Relaxed crystal structures

Tl2PdBr2Cl2 (Cmmm), relaxed in r2SCAN+rVV10:
{"group": "Cmmm", "cell": {"a": 9.731, "b": 10.631, "c": 4.213}, "sites": [["Tl", "4e", 0.25, 0.25, 0], ["Pd", "2c", 0.5, 0, 0.5], ["Br", "4h", 0.2475, 0, 0.5], ["Cl", "4j", 0, 0.2825, 0.5]]}

PdCl2 (Pnnm), relaxed in r2SCAN+rVV10:
{"group": "Pnnm", "cell": {"a": 3.675, "b": 10.852, "c": 3.374}, "sites": [["Pd", "2b", 0, 0, 0.5], ["Cl", "4g", 0.1674, 0.1346, 0]]}

PdCl2 (P21/c), relaxed in r2SCAN+rVV10:
{"group": "P2_1/c", "cell": {"a": 5.518, "b": 3.831, "c": 6.456, "beta": 107.63}, "sites": [["Pd", "2a", 0, 0, 0], ["Cl", "4e", 0.2575, 0.257, 0.3145]]}

PdBr2 (C2/c), relaxed in r2SCAN+rVV10:
{"group": "C2/c", "cell": {"a": 12.846, "b": 3.918, "c": 6.519, "beta": 101.43}, "sites": [["Pd", "4a", 0, 0, 0], ["Br", "8f", 0.1327, 0.188, 0.3019]]}

PdCl2 (C2/c), relaxed in r2SCAN+rVV10:
{"group": "C2/c", "cell": {"a": 12.142, "b": 3.663, "c": 6.342, "beta": 102.42}, "sites": [["Pd", "4a", 0, 0, 0], ["Cl", "8f", 0.1323, 0.1684, 0.3046]]}

PdCl4 (Cmmm), relaxed in r2SCAN+rVV10:
{"group": "Cmmm", "cell": {"a": 8.058, "b": 7.67, "c": 3.515}, "sites": [["Pd", "2a", 0, 0, 0], ["Cl", "4h", 0.1948, 0, 0.5], ["Cl", "4i", 0, 0.3024, 0]]}

PdBr2 (Pnnm), relaxed in r2SCAN+rVV10:
{"group": "Pnnm", "cell": {"a": 7.329, "b": 6.219, "c": 3.579}, "sites": [["Pd", "2b", 0, 0, 0.5], ["Br", "4g", 0.1392, 0.2172, 0]]}

PdBr2 (C2/m), relaxed in r2SCAN+rVV10:
{"group": "C2/m", "cell": {"a": 7.13, "b": 3.554, "c": 7.721, "beta": 124.81}, "sites": [["Pd", "2a", 0, 0, 0], ["Br", "4i", 0.6902, 0, 0.2639]]}

PdCl2 (Pnnm), relaxed in r2SCAN+rVV10:
{"group": "Pnnm", "cell": {"a": 7.187, "b": 5.895, "c": 3.381}, "sites": [["Pd", "2b", 0, 0, 0.5], ["Cl", "4g", 0.1283, 0.2206, 0]]}
